Relaxed structures: Imma BaAg2(011) on P6/mmm LaCu2(10-10)

6 cells of BaAg2(011) on 10 of LaCu2(10-10), with [11-1] along [1-21-9]; the film is strained by −0.4% and −3.6% in the plane and +2.4% along its normal. The learned potential PET-MAD placed the film on the substrate, for up to three pairs of terminations. DFT then relaxed up to 6 Å on each side of the interface, with the rest of the substrate held and the rest of the film rigid, and the same atoms of each slab alone.

The interface (48 Ag, 24 Ba, 80 Cu and 40 La atoms), relaxed in r2SCAN+rVV10:
192
Lattice="-11.5441 4.2833 0 -3.848 -12.85 0 0 0 38.4" pbc="T T F"
La -11.54 -8.575 7.129
La -7.692 -8.575 7.129
La -3.844 -8.575 7.129
La -11.54 -4.291 7.129
La -7.692 -4.291 7.129
La -3.844 -4.291 7.129
La -11.54 -0.008 7.129
La -7.692 -0.008 7.129
La -3.844 -0.008 7.129
La -11.54 4.275 7.129
Cu -5.767 -10.714 8.049
Cu -13.463 -6.431 8.049
Cu -9.615 -6.431 8.049
Cu -5.767 -6.431 8.049
Cu -13.463 -2.147 8.049
Cu -9.615 -2.147 8.049
Cu -5.767 -2.147 8.049
Cu -1.919 -2.147 8.049
Cu -9.615 2.136 8.049
Cu -5.767 2.136 8.049
Cu -13.463 -8.57 9.332
Cu -9.615 -8.57 9.332
Cu -5.767 -8.57 9.332
Cu -13.463 -4.287 9.332
Cu -9.614 -4.287 9.332
Cu -5.766 -4.287 9.332
Cu -1.919 -4.287 9.332
Cu -9.615 -0.004 9.332
Cu -5.767 -0.004 9.332
Cu -1.919 -0.004 9.332
La -7.701 -10.715 10.611
La -3.853 -10.715 10.611
La -11.549 -6.431 10.611
La -7.701 -6.431 10.611
La -3.853 -6.431 10.611
La -11.549 -2.148 10.611
La -7.701 -2.148 10.611
La -3.853 -2.148 10.611
La -11.549 2.135 10.611
La -7.701 2.135 10.611
Cu -13.468 -8.567 11.81
Cu -9.62 -8.567 11.81
Cu -5.772 -8.567 11.81
Cu -13.468 -4.283 11.81
Cu -9.62 -4.283 11.81
Cu -5.772 -4.283 11.81
Cu -1.924 -4.283 11.81
Cu -9.62 0 11.81
Cu -5.772 0 11.81
Cu -1.924 0 11.81
Cu -5.772 -10.708 13.047
Cu -13.468 -6.425 13.047
Cu -9.62 -6.425 13.047
Cu -5.772 -6.425 13.047
Cu -1.924 -6.425 13.047
Cu -9.62 -2.142 13.047
Cu -5.772 -2.142 13.047
Cu -1.924 -2.142 13.047
Cu -9.62 2.142 13.047
Cu -5.772 2.142 13.047
La -11.544 -8.567 14.283
La -7.696 -8.567 14.283
La -3.848 -8.567 14.283
La -11.544 -4.283 14.283
La -7.696 -4.283 14.283
La -3.848 -4.283 14.283
La -11.544 0 14.283
La -7.696 0 14.283
La -3.848 0 14.283
La 0 0 14.283
Cu -5.992 -10.697 15.513
Cu -13.371 -6.446 15.495
Cu -5.871 -6.429 15.504
Cu -1.943 -2.182 15.533
Cu -13.312 -2.121 15.508
Cu -9.712 -2.146 15.542
Cu -5.752 -2.082 15.521
Cu -9.623 2.12 15.518
Cu -9.538 -10.643 15.559
Cu -9.646 -6.421 15.574
Cu -13.455 -8.588 16.725
Cu -13.351 -4.294 16.662
Cu -5.815 -4.235 16.685
Cu -2.093 -0.029 16.74
Cu -5.87 -8.55 16.84
Cu -9.708 -4.264 16.808
Cu -1.84 -4.301 16.848
Cu -9.663 -0.019 16.779
Cu -5.708 0.064 16.772
Cu -9.569 -8.527 16.906
La -4.003 -10.819 17.576
La -3.822 -6.375 17.654
La -7.728 -2.061 17.903
La -7.677 2.231 17.935
La -7.692 -6.348 18.028
La -3.83 -2.15 18.018
La -11.565 2.087 17.984
La -11.602 -6.445 18.106
La -7.713 -10.645 18.174
La -11.575 -2.183 18.183
Cu -13.817 -4.408 18.998
Cu -5.775 -4.098 19.093
Cu -13.764 -8.418 19.183
Cu -5.78 -0.064 19.191
Cu -1.948 -0.075 19.208
Cu -9.504 0.15 19.213
Cu -9.589 -4.232 19.251
Cu -1.891 -4.562 19.427
Cu -9.701 -8.407 19.469
Cu -4.763 -8.63 19.571
Cu -5.354 -6.258 20.045
Cu -14.709 -6.34 20.163
Cu -5.711 -10.797 20.426
Cu -3.029 -6.925 20.435
Cu -1.87 -2.312 20.406
Cu -9.496 2.302 20.389
Cu -9.52 -6.208 20.547
Cu -6.048 -2.066 20.506
Cu -11.872 -8.573 20.571
Cu -11.392 0.541 20.654
Ag -7.452 -4.522 20.92
Ag -3.781 -0.497 21.064
Ba -9.238 -1.857 21.798
Ag -12.657 -1.591 21.77
Ba -6.346 1.684 21.797
Ba -12.425 -5.132 21.87
Ba -4.056 -4.07 21.909
Ba -0.232 -0.255 21.938
Ba -6.946 -7.849 21.955
Ag -4.272 -9.762 22.342
Ag -10.181 -7.831 22.377
Ag -9.722 1.256 22.707
Ag -6.786 -11.202 22.904
Ag -3.42 -7.234 23.019
Ag -9.198 -5.231 23.031
Ag -12.432 0.904 23.021
Ag -12.584 -8.926 23.118
Ag -5.794 -1.46 23.053
Ag -2.802 -1.469 23.717
Ag -8.662 -9.269 24.327
Ag -14.35 -6.936 24.32
Ag -11.145 -3.32 24.266
Ag -5.436 -5.674 24.398
Ag -7.85 0.057 24.355
Ag -10.374 -0.774 25.18
Ag -5.299 -12.287 25.256
Ag -7.875 -6.666 25.3
Ag -13.585 -4.39 25.276
Ba -7.837 -3.257 25.348
Ag -4.598 -3.018 25.303
Ag -7.29 2.676 25.321
Ba -5.336 -8.99 25.445
Ba -11.128 -6.789 25.45
Ba -2.095 -5.352 25.387
Ba -10.61 2.516 25.55
Ba -4.73 0.416 25.556
Ba -8.749 -9.038 27.816
Ba -14.521 -6.897 27.816
Ba -5.542 -5.469 27.816
Ba -11.314 -3.327 27.816
Ba -2.335 -1.9 27.816
Ba -8.107 0.242 27.816
Ag -6.272 -11.376 27.916
Ag -12.044 -9.234 27.916
Ag -3.065 -7.806 27.916
Ag -8.837 -5.665 27.916
Ag -5.63 -2.095 27.916
Ag -11.402 0.046 27.916
Ag -5.45 -8.872 28.947
Ag -11.222 -6.73 28.947
Ag -2.243 -5.302 28.947
Ag -8.015 -3.161 28.947
Ag -4.809 0.409 28.947
Ag -10.581 2.55 28.947
Ag -7.267 -7.143 30.247
Ag -13.039 -5.001 30.247
Ag -4.06 -3.574 30.247
Ag -9.832 -1.432 30.247
Ag -0.854 -0.004 30.247
Ag -6.626 2.137 30.247
Ag -3.941 -10.302 30.913
Ag -9.713 -8.16 30.913
Ag -6.506 -4.591 30.913
Ag -12.278 -2.449 30.913
Ag -3.3 -1.022 30.913
Ag -9.072 1.12 30.913
Ba -7.21 -10.534 31.379
Ba -12.982 -8.392 31.379
Ba -4.003 -6.965 31.379
Ba -9.775 -4.823 31.379
Ba -6.568 -1.254 31.379
Ba -12.34 0.888 31.379

The strained slab of Imma BaAg2(011) alone (48 Ag and 24 Ba atoms), relaxed in r2SCAN+rVV10:
72
Lattice="-11.5441 4.2833 0 -3.848 -12.85 0 0 0 23.04" pbc="T T F"
Ba -6.915 -7.428 6.764
Ba -12.687 -5.287 6.764
Ba -3.708 -3.859 6.764
Ba -9.48 -1.717 6.764
Ba -0.502 -0.29 6.764
Ba -6.274 1.852 6.764
Ag -4.412 -9.803 7.229
Ag -10.184 -7.661 7.229
Ag -6.977 -4.092 7.229
Ag -12.749 -1.95 7.229
Ag -3.771 -0.522 7.229
Ag -9.543 1.62 7.229
Ag -6.855 -10.819 7.894
Ag -12.627 -8.678 7.894
Ag -3.648 -7.25 7.894
Ag -9.42 -5.108 7.894
Ag -6.213 -1.539 7.894
Ag -11.985 0.603 7.894
Ag -8.665 -9.086 9.189
Ag -14.437 -6.945 9.189
Ag -5.459 -5.517 9.189
Ag -11.231 -3.375 9.189
Ag -2.252 -1.948 9.189
Ag -8.024 0.194 9.189
Ag -5.282 -12.293 10.233
Ag -11.054 -10.151 10.233
Ag -7.847 -6.581 10.233
Ag -13.619 -4.44 10.233
Ag -4.641 -3.012 10.233
Ag -10.413 -0.87 10.233
Ba -5.371 -8.931 10.327
Ba -11.143 -6.79 10.327
Ba -2.164 -5.362 10.327
Ba -7.936 -3.22 10.327
Ba -4.73 0.349 10.327
Ba -10.502 2.491 10.327
Ba -8.781 -9.003 12.712
Ba -14.553 -6.862 12.712
Ba -5.574 -5.434 12.712
Ba -11.346 -3.292 12.712
Ba -2.368 -1.865 12.712
Ba -8.14 0.277 12.712
Ag -6.304 -11.341 12.812
Ag -12.076 -9.199 12.812
Ag -3.097 -7.771 12.812
Ag -8.869 -5.63 12.812
Ag -5.663 -2.06 12.812
Ag -11.435 0.081 12.812
Ag -5.482 -8.837 13.844
Ag -11.254 -6.695 13.844
Ag -2.276 -5.267 13.844
Ag -8.048 -3.126 13.844
Ag -4.841 0.444 13.844
Ag -10.613 2.586 13.844
Ag -7.299 -7.108 15.143
Ag -13.071 -4.966 15.143
Ag -4.093 -3.539 15.143
Ag -9.865 -1.397 15.143
Ag -0.886 0.031 15.143
Ag -6.658 2.172 15.143
Ag -3.973 -10.267 15.809
Ag -9.745 -8.125 15.809
Ag -6.539 -4.556 15.809
Ag -12.311 -2.414 15.809
Ag -3.332 -0.987 15.809
Ag -9.104 1.155 15.809
Ba -7.242 -10.499 16.276
Ba -13.014 -8.357 16.276
Ba -4.035 -6.93 16.276
Ba -9.807 -4.788 16.276
Ba -6.601 -1.219 16.276
Ba -12.373 0.923 16.276

The interface (48 Ag, 24 Ba, 80 Cu and 40 La atoms), relaxed in r2SCAN+rVV10:
192
Lattice="-11.5441 4.2833 0 -3.848 -12.85 0 0 0 38.4" pbc="T T F"
Cu -13.473 -8.578 6.659
Cu -9.625 -8.578 6.659
Cu -5.777 -8.578 6.659
Cu -13.473 -4.294 6.659
Cu -9.625 -4.294 6.659
Cu -5.777 -4.294 6.659
Cu -1.929 -4.294 6.659
Cu -9.625 -0.011 6.659
Cu -5.777 -0.011 6.659
Cu -1.929 -0.011 6.659
La -7.699 -10.718 7.797
La -3.851 -10.718 7.797
La -11.547 -6.434 7.797
La -7.699 -6.434 7.797
La -3.851 -6.434 7.797
La -11.547 -2.151 7.797
La -7.699 -2.151 7.797
La -3.851 -2.151 7.797
La -11.547 2.132 7.797
La -7.699 2.132 7.797
Cu -13.465 -8.567 9.037
Cu -9.617 -8.567 9.037
Cu -5.769 -8.567 9.037
Cu -13.465 -4.284 9.037
Cu -9.617 -4.284 9.037
Cu -5.769 -4.284 9.037
Cu -1.921 -4.284 9.037
Cu -9.617 0 9.037
Cu -5.769 -0.001 9.037
Cu -1.921 -0.001 9.037
Cu -5.771 -10.708 10.225
Cu -13.467 -6.424 10.225
Cu -9.619 -6.424 10.225
Cu -5.771 -6.424 10.225
Cu -1.923 -6.424 10.225
Cu -9.619 -2.141 10.225
Cu -5.771 -2.141 10.225
Cu -1.923 -2.141 10.225
Cu -9.619 2.142 10.225
Cu -5.771 2.142 10.225
La -11.544 -8.567 11.467
La -7.696 -8.567 11.467
La -3.848 -8.567 11.467
La -11.544 -4.283 11.467
La -7.696 -4.283 11.467
La -3.848 -4.283 11.467
La -11.544 0 11.467
La -7.696 0 11.467
La -3.848 0 11.467
La 0 0 11.467
Cu -5.772 -10.708 12.704
Cu -13.468 -6.425 12.704
Cu -9.62 -6.425 12.704
Cu -5.772 -6.425 12.704
Cu -1.924 -6.425 12.704
Cu -9.62 -2.142 12.704
Cu -5.772 -2.142 12.704
Cu -1.924 -2.142 12.704
Cu -9.62 2.142 12.704
Cu -5.772 2.142 12.704
Cu -13.468 -8.567 13.94
Cu -9.62 -8.567 13.94
Cu -5.772 -8.567 13.94
Cu -13.468 -4.283 13.94
Cu -9.62 -4.283 13.94
Cu -5.772 -4.283 13.94
Cu -1.924 -4.283 13.94
Cu -9.62 0 13.94
Cu -5.772 0 13.94
Cu -1.924 0 13.94
La -3.875 -10.688 15.142
La -11.53 -6.385 15.14
La -11.544 2.152 15.149
La -7.709 -10.733 15.205
La -7.694 -6.432 15.166
La -3.879 -6.429 15.201
La -3.859 -2.172 15.16
La -11.547 -2.11 15.153
La -7.68 -2.138 15.182
La -7.698 2.158 15.166
Cu -9.611 -8.557 16.411
Cu -5.803 -8.605 16.443
Cu -13.503 -8.519 16.388
Cu -5.807 -4.298 16.446
Cu -1.917 -4.312 16.419
Cu -13.505 -4.218 16.412
Cu -9.596 -4.228 16.415
Cu -9.646 0.05 16.418
Cu -5.722 -0.016 16.434
Cu -1.925 0.005 16.419
Cu -13.58 -6.343 17.548
Cu -9.445 -6.357 17.645
Cu -1.976 -2.16 17.564
Cu -9.558 2.205 17.64
Cu -5.721 -10.741 17.735
Cu -5.97 -6.477 17.694
Cu -13.44 -2.13 17.684
Cu -9.695 -2.081 17.665
Cu -5.906 2.121 17.716
Cu -5.634 -2.15 17.763
La -11.519 -8.245 18.72
La -7.652 -0.08 18.748
La -7.799 -8.846 18.818
La -15.371 -8.551 18.808
La -3.921 -4.454 18.804
La -11.503 -4.216 18.81
La -7.699 -4.052 18.843
La -3.946 -8.551 18.917
La -3.82 -0.01 18.854
La -11.526 0.111 18.891
Cu -13.483 -6.366 19.92
Cu -1.95 -2.301 19.919
Cu -6.552 -6.462 20.041
Cu -9.161 -6.335 20.048
Cu -9.129 2.446 19.987
Cu -1.993 -6.588 20.087
Cu -9.786 -1.804 20.134
Cu -6.545 2.358 20.14
Cu -5.742 -10.856 20.247
Cu -5.387 -2.222 20.323
Ag -9.324 -8.427 21.626
Ag -5.848 -4.629 21.636
Ag -11.612 -2.687 21.744
Ag -8.549 0.63 21.66
Ag -3.576 -10.535 21.78
Ag -2.979 -1.114 21.816
Ag -11.718 -9.583 22.326
Ag -2.575 -7.986 22.304
Ba -11.65 -6.07 22.48
Ag -8.233 -5.938 22.462
Ba -2.593 -4.554 22.517
Ba -11.148 3.116 22.463
Ba -5.919 -8.209 22.567
Ba -8.299 -2.586 22.624
Ba -5.288 1.085 22.621
Ag -5.805 -11.655 22.79
Ag -10.783 -0.327 22.798
Ag -5.038 -2.389 22.972
Ag -12.726 -8.382 24.704
Ag -3.707 -6.925 24.748
Ag -9.493 -4.833 24.788
Ag -6.988 -10.435 24.929
Ag -12.091 0.946 24.89
Ag -6.37 -1.143 24.983
Ba -3.616 -10.316 25.48
Ba -9.418 -8.163 25.497
Ba -6.189 -4.627 25.546
Ba -11.969 -2.495 25.503
Ba -8.788 1.118 25.521
Ba -2.995 -1.022 25.584
Ag -6.064 -7.986 25.984
Ag -11.865 -5.903 25.955
Ag -2.895 -4.457 25.967
Ag -8.694 -2.335 25.992
Ag -5.469 1.305 26.01
Ag -11.215 3.438 25.954
Ba -7.099 -10.357 28.273
Ba -12.871 -8.216 28.273
Ba -3.892 -6.788 28.273
Ba -9.664 -4.646 28.273
Ba -6.458 -1.077 28.273
Ba -12.23 1.065 28.273
Ag -7.187 -6.984 28.373
Ag -12.959 -4.842 28.373
Ag -3.981 -3.414 28.373
Ag -9.753 -1.273 28.373
Ag -0.774 0.155 28.373
Ag -6.546 2.297 28.373
Ag -3.8 -10.191 29.405
Ag -9.572 -8.049 29.405
Ag -6.366 -4.48 29.405
Ag -12.138 -2.338 29.405
Ag -3.159 -0.91 29.405
Ag -8.931 1.232 29.405
Ag -5.617 -8.462 30.704
Ag -11.389 -6.32 30.704
Ag -2.41 -4.893 30.704
Ag -8.183 -2.751 30.704
Ag -4.976 0.819 30.704
Ag -10.748 2.96 30.704
Ag -8.063 -9.479 31.37
Ag -13.835 -7.338 31.37
Ag -4.857 -5.91 31.37
Ag -10.629 -3.768 31.37
Ag -1.65 -2.34 31.37
Ag -7.422 -0.199 31.37
Ba -5.56 -11.853 31.837
Ba -11.332 -9.711 31.837
Ba -8.125 -6.142 31.837
Ba -13.897 -4 31.837
Ba -4.919 -2.572 31.837
Ba -10.691 -0.431 31.837
